Relaxed structures: P21/c La2SiO5(010) on F-43m DyNiSb(100)

2 cells of La2SiO5(010) on 6 of DyNiSb(100), with [100] along [01-1]; the film is strained by +0.5% and −4.2% in the plane and +2.8% along its normal. The learned potential PET-MAD placed the film on the substrate, for up to three pairs of terminations. DFT then relaxed up to 6 Å on each side of the interface, with the rest of the substrate held and the rest of the film rigid, and the same atoms of each slab alone.

The interface (42 Dy, 40 La, 42 Ni, 100 O, 42 Sb and 20 Si atoms), relaxed in r2SCAN+rVV10:
286
Lattice="0 8.9006 0 -13.3509 -4.4503 0 0 0 56" pbc="T T F"
Ni -6.674 0.003 7.217
Ni -11.124 4.453 7.217
Ni -2.224 4.453 7.217
Sb -11.128 -2.232 8.364
Sb -6.679 -2.214 8.366
Dy -13.268 0.003 8.407
Dy -8.987 0.003 8.407
Dy -4.367 0.003 8.407
Dy -0.086 0.003 8.407
Sb -11.129 2.236 8.366
Sb -6.678 2.218 8.364
Sb -2.228 2.236 8.366
Dy -8.818 4.453 8.407
Dy -4.537 4.454 8.407
Sb -2.227 6.668 8.364
Ni -8.9 -2.222 9.982
Ni -8.901 2.228 9.982
Ni -4.45 2.228 9.982
Ni 0 2.228 9.982
Ni -4.451 6.678 9.982
Ni 0 6.678 9.982
Dy -11.126 -2.232 11.546
Dy -6.677 -2.218 11.546
Sb -13.345 0 11.547
Sb -8.911 0.001 11.547
Sb -4.445 0 11.547
Sb -0.01 0.001 11.547
Dy -11.128 2.232 11.546
Dy -6.676 2.219 11.546
Dy -2.227 2.232 11.546
Sb -8.895 4.45 11.547
Sb -4.461 4.451 11.547
Dy -2.225 6.669 11.546
Ni -11.126 0 13.119
Ni -6.675 0 13.119
Ni -2.225 0 13.119
Ni -11.126 4.45 13.119
Ni -6.675 4.45 13.119
Ni -2.225 4.45 13.119
Sb -11.126 -2.225 14.692
Sb -6.675 -2.225 14.692
Dy -8.901 0 14.692
Dy -4.45 0 14.692
Dy 0 0 14.692
Sb -11.126 2.225 14.692
Sb -6.675 2.225 14.692
Sb -2.225 2.225 14.692
Dy -8.901 4.45 14.692
Dy -4.45 4.45 14.692
Dy 0 4.45 14.692
Sb -2.225 6.675 14.692
Ni -8.901 -2.225 16.265
Ni -8.901 2.225 16.265
Ni -4.45 2.225 16.265
Ni 0 2.225 16.265
Ni -4.45 6.675 16.265
Ni 0 6.675 16.265
Dy -11.126 -2.225 17.839
Dy -6.675 -2.225 17.839
Sb -8.901 0 17.839
Sb -4.45 0 17.839
Sb 0 0 17.839
Dy -11.126 2.225 17.839
Dy -6.675 2.225 17.839
Dy -2.225 2.225 17.839
Sb -8.901 4.45 17.839
Sb -4.45 4.45 17.839
Sb 0 4.45 17.839
Dy -2.225 6.675 17.839
Ni -11.126 0 19.412
Ni -6.675 0 19.412
Ni -2.225 0 19.412
Ni -11.126 4.45 19.412
Ni -6.675 4.45 19.412
Ni -2.225 4.45 19.412
Sb -11.126 -2.225 20.986
Sb -6.675 -2.225 20.986
Dy -8.901 0 20.986
Dy -4.45 0 20.986
Dy 0 0 20.986
Sb -11.126 2.225 20.986
Sb -6.675 2.225 20.986
Sb -2.225 2.225 20.986
Dy -8.901 4.45 20.986
Dy -4.45 4.45 20.986
Dy 0 4.45 20.986
Sb -2.225 6.675 20.986
Ni -8.901 -2.225 22.559
Ni -8.901 2.225 22.559
Ni -4.45 2.225 22.559
Ni 0 2.225 22.559
Ni -4.45 6.675 22.559
Ni 0 6.675 22.559
Sb -8.887 4.456 24.044
Dy -11.133 -2.203 24.099
Dy -6.66 -2.202 24.106
Sb -8.889 -0.002 24.13
Sb -0.016 -0.004 24.093
Dy -11.123 2.207 24.087
Dy -6.667 2.205 24.126
Sb -4.436 4.444 24.145
Dy -2.225 2.223 24.174
Sb -0.012 4.462 24.162
Dy -2.244 6.69 24.194
Sb -4.452 0.012 24.251
Ni -6.647 4.438 25.616
Ni -11.127 4.463 25.551
Ni -11.099 -0.001 25.671
Ni -2.213 4.449 25.747
Ni -6.67 0.02 25.767
Ni -2.29 0.011 25.804
Dy -13.298 4.387 27.148
Dy -8.927 4.529 27.053
Dy -8.941 -0.039 27.237
Sb -11.093 2.252 27.191
Sb -6.675 6.652 27.193
Sb -11.103 -2.255 27.254
Sb -6.759 2.245 27.294
Dy -4.432 4.339 27.295
Dy -13.263 0.107 27.406
Sb -2.121 2.217 27.363
Sb -2.275 6.724 27.456
Dy -4.576 0.068 27.796
Ni -8.994 2.506 28.622
Ni -13.172 -2.42 28.717
Ni -4.458 6.424 28.709
O -13.034 -0.013 29.587
O -5.385 -0.016 30.121
O -5.791 6.156 30.072
O -9.117 3.233 30.383
La -8.175 5.389 30.453
O -12.367 2.446 30.554
La -1.755 3.212 30.579
La -0.808 8.436 30.602
O -13.04 -2.671 30.704
La -7.262 1.642 30.707
O -2.454 1.135 30.829
Si -5.827 -1.386 30.912
Si -12.677 0.901 30.878
O -6.654 3.905 31.254
O -10.379 -2.9 31.355
O -3.912 3.941 31.384
O -7.374 -1.217 31.482
O -0.672 5.196 31.829
Si -11.925 -2.923 31.888
O -11.425 0.485 31.87
O -4.85 -1.575 32.228
La -10.528 2.797 32.248
Si -5.322 3.733 32.163
O -12.378 4.494 32.433
La -3.772 0.543 32.546
O -8.636 1.224 32.506
O -1.931 7.822 32.529
O -5.563 2.144 32.56
La -9.601 -0.951 32.796
La -2.961 5.706 32.864
O -11.989 -1.911 33.157
O -1.917 3.543 33.498
O -5.279 4.648 33.495
O -8.489 5.885 33.529
La -12.897 0.159 34.059
La -6.218 -2.024 34.238
O -11.929 2.322 34.323
O -9.032 3.395 34.315
O -2.31 1.097 34.424
La -7.14 1.754 34.441
La -0.403 8.356 34.386
O -5.319 0.126 34.489
O -8.037 -0.551 34.821
Si -1.988 2.64 34.826
Si -8.663 4.899 34.797
O -1.362 6.068 34.832
O -10.588 -0.408 35.109
O -3.92 6.324 35.133
O -0.591 2.805 35.657
O -7.266 5.03 35.657
Si -9.179 -0.244 35.949
O -3.147 2.997 35.935
O -9.822 5.222 35.935
Si -2.503 6.431 35.949
La -4.054 0.722 36.348
La -10.729 2.947 36.348
O -8.857 1.294 36.376
O -5.909 2.31 36.37
O -12.584 4.535 36.37
O -2.181 7.97 36.376
La -11.643 -2.199 36.623
La -4.968 4.477 36.623
O -9.244 -1.181 37.251
O -2.569 5.494 37.251
O -12.583 -0.068 37.37
O -5.908 6.608 37.37
La -1.63 3.364 37.998
La -8.305 5.589 37.998
O -5.519 0.182 38.245
O -12.195 2.407 38.245
O -2.57 1.196 38.251
La -7.391 1.834 38.274
O -9.245 3.421 38.251
La -0.716 8.509 38.274
O -13.159 -2.565 38.686
Si -5.841 -1.356 38.672
Si -12.516 0.869 38.672
O -6.484 4.11 38.686
O -10.603 -2.76 38.964
O -3.928 3.915 38.964
O -7.24 -1.494 39.514
O -0.565 5.181 39.514
Si -12.003 -2.898 39.805
O -11.359 0.537 39.791
Si -5.327 3.778 39.805
O -4.684 7.212 39.791
La -3.775 0.588 40.203
O -8.598 1.226 40.225
O -5.648 2.238 40.231
La -10.45 2.813 40.203
O -12.324 4.464 40.231
O -1.922 7.901 40.225
La -9.538 -0.941 40.478
La -2.863 5.734 40.478
O -11.937 -1.962 41.107
O -5.261 4.713 41.107
O -1.923 3.601 41.224
O -8.599 5.826 41.224
La -6.2 -2.055 41.854
La -12.876 0.17 41.854
O -5.261 0.114 42.106
O -2.311 1.126 42.1
La -7.112 1.701 42.129
O -11.936 2.339 42.106
O -8.987 3.351 42.1
La -0.437 8.377 42.129
O -8.022 -0.577 42.54
Si -1.99 2.666 42.527
Si -8.665 4.891 42.527
O -1.347 6.099 42.54
O -10.578 -0.381 42.818
O -3.903 6.295 42.818
O -0.584 2.779 43.343
O -7.259 5.004 43.343
O -3.137 3.005 43.632
O -9.812 5.23 43.632
Si -9.179 -0.214 43.662
Si -2.503 6.461 43.662
La -4.074 0.705 44.043
La -10.749 2.931 44.043
O -8.82 1.305 44.097
O -5.908 2.326 44.1
O -12.584 4.551 44.1
O -2.145 7.981 44.097
La -11.63 -2.214 44.354
La -4.955 4.462 44.354
O -9.293 -1.135 44.978
O -12.58 -0.044 45.039
O -2.618 5.54 44.978
O -5.904 6.632 45.039
La -1.562 3.345 45.597
La -8.238 5.57 45.597
O -5.552 0.192 45.956
O -2.587 1.186 45.99
O -12.227 2.417 45.956
O -9.263 3.411 45.99
La -7.322 1.882 46.16
La -0.647 8.558 46.16
Si -5.915 -1.361 46.375
Si -12.59 0.864 46.375
O -10.514 -2.912 46.546
O -13.065 -2.496 46.53
O -3.838 3.764 46.546
O -6.39 4.179 46.53
O -7.377 -1.518 47.067
O -0.702 5.158 47.067
O -11.385 0.614 47.427
O -4.709 7.29 47.427
Si -11.838 -2.928 47.571
Si -5.162 3.747 47.571
La -9.594 -0.808 47.757
La -3.82 0.591 47.787
La -10.495 2.816 47.787
La -2.918 5.867 47.757
O -8.77 1.323 47.926
O -2.095 7.999 47.926
O -5.544 2.222 47.957
O -12.22 4.447 47.957
O -11.369 -1.97 48.754
O -4.693 4.705 48.754

The strained slab of P21/c La2SiO5(010) alone (40 La, 100 O and 20 Si atoms), relaxed in r2SCAN+rVV10:
160
Lattice="0 8.9006 0 -13.3509 -4.4503 0 0 0 33.6" pbc="T T F"
O -13.138 -0.051 7.267
O -6.463 6.625 7.267
O -5.617 0.211 8.064
O -2.38 1.115 8.125
O -12.289 2.435 8.065
O -9.057 3.341 8.126
La -1.574 3.242 8.238
La -8.25 5.467 8.239
La -7.318 1.851 8.284
La -0.639 8.526 8.285
Si -6.003 -1.314 8.454
Si -12.678 0.91 8.454
O -13.13 -2.616 8.646
O -6.455 4.06 8.645
O -10.458 -2.712 8.963
O -3.782 3.963 8.962
O -7.332 -1.328 9.471
O -11.451 0.472 9.5
O -0.656 5.348 9.47
O -4.776 7.148 9.499
Si -11.91 -2.88 9.681
Si -5.235 3.795 9.68
La -3.836 0.533 9.883
La -10.511 2.758 9.885
O -8.587 1.243 10.052
O -5.584 2.238 10.094
O -12.259 4.464 10.094
O -1.911 7.918 10.052
La -9.594 -0.92 10.449
La -2.919 5.755 10.449
O -11.904 -1.988 11.029
O -5.229 4.687 11.027
O -1.854 3.572 11.053
O -8.529 5.796 11.053
La -6.211 -2.035 11.674
La -12.886 0.19 11.675
O -5.258 0.112 11.937
O -2.33 1.127 11.925
O -11.934 2.337 11.938
O -9.005 3.351 11.926
La -7.088 1.726 11.996
La -0.412 8.402 11.997
O -8.017 -0.57 12.399
Si -1.976 2.648 12.371
Si -8.651 4.873 12.372
O -1.342 6.105 12.399
O -10.576 -0.342 12.691
O -3.901 6.333 12.691
O -0.577 2.816 13.218
O -7.253 5.041 13.218
Si -9.165 -0.233 13.509
O -3.133 3.008 13.495
O -9.808 5.233 13.495
Si -2.49 6.442 13.509
La -4.04 0.733 13.908
O -8.843 1.305 13.937
O -5.895 2.321 13.93
La -10.715 2.958 13.908
O -12.57 4.546 13.93
O -2.168 7.981 13.937
La -11.63 -2.188 14.184
La -4.954 4.488 14.184
O -9.23 -1.17 14.811
O -2.555 5.505 14.811
O -12.569 -0.057 14.931
O -5.894 6.619 14.931
La -1.616 3.375 15.558
La -8.291 5.601 15.558
O -5.506 0.194 15.806
O -2.556 1.208 15.811
La -7.378 1.845 15.834
O -12.181 2.419 15.806
O -9.232 3.433 15.811
La -0.702 8.521 15.834
O -13.146 -2.554 16.247
Si -5.827 -1.345 16.233
Si -12.503 0.88 16.233
O -6.47 4.122 16.247
O -10.589 -2.749 16.524
O -3.914 3.927 16.524
O -7.226 -1.483 17.075
O -0.551 5.192 17.075
Si -11.989 -2.886 17.365
O -11.346 0.548 17.352
Si -5.314 3.789 17.365
O -4.67 7.224 17.352
La -3.761 0.599 17.764
O -8.584 1.237 17.785
O -5.635 2.25 17.792
La -10.436 2.825 17.764
O -12.31 4.475 17.792
O -1.908 7.912 17.785
La -9.524 -0.93 18.039
La -2.849 5.745 18.039
O -11.923 -1.951 18.668
O -5.248 4.725 18.668
O -1.91 3.612 18.784
O -8.585 5.837 18.784
La -6.187 -2.043 19.414
La -12.862 0.182 19.414
O -5.247 0.125 19.667
O -2.297 1.137 19.661
La -7.098 1.712 19.69
O -11.922 2.35 19.667
O -8.973 3.363 19.661
La -0.423 8.388 19.69
O -8.009 -0.566 20.1
Si -1.976 2.677 20.087
Si -8.652 4.902 20.087
O -1.333 6.11 20.1
O -10.565 -0.369 20.379
O -3.889 6.306 20.379
O -0.57 2.79 20.904
O -7.245 5.015 20.904
Si -9.165 -0.203 21.222
O -3.123 3.016 21.193
O -9.799 5.241 21.193
Si -2.49 6.472 21.222
La -4.06 0.717 21.603
La -10.735 2.942 21.603
O -8.806 1.316 21.658
O -5.895 2.337 21.661
O -12.57 4.562 21.661
O -2.131 7.992 21.658
La -11.616 -2.202 21.914
La -4.941 4.473 21.914
O -9.28 -1.124 22.539
O -2.604 5.551 22.539
O -12.566 -0.032 22.599
O -5.891 6.643 22.599
La -1.548 3.356 23.158
La -8.224 5.581 23.158
O -5.538 0.203 23.516
O -12.214 2.429 23.516
O -2.574 1.197 23.55
O -9.249 3.422 23.55
La -7.308 1.894 23.72
La -0.633 8.569 23.72
Si -5.901 -1.35 23.936
Si -12.577 0.875 23.936
O -10.5 -2.9 24.106
O -13.052 -2.485 24.091
O -3.825 3.775 24.106
O -6.376 4.191 24.091
O -7.363 -1.506 24.628
O -0.688 5.169 24.628
O -11.371 0.625 24.988
O -4.696 7.301 24.988
Si -11.824 -2.917 25.131
Si -5.149 3.758 25.131
La -9.58 -0.797 25.318
La -3.806 0.602 25.348
La -10.482 2.828 25.348
La -2.904 5.879 25.318
O -8.757 1.335 25.486
O -5.53 2.233 25.517
O -12.206 4.458 25.517
O -2.081 8.01 25.486
O -11.355 -1.959 26.314
O -4.68 4.717 26.314
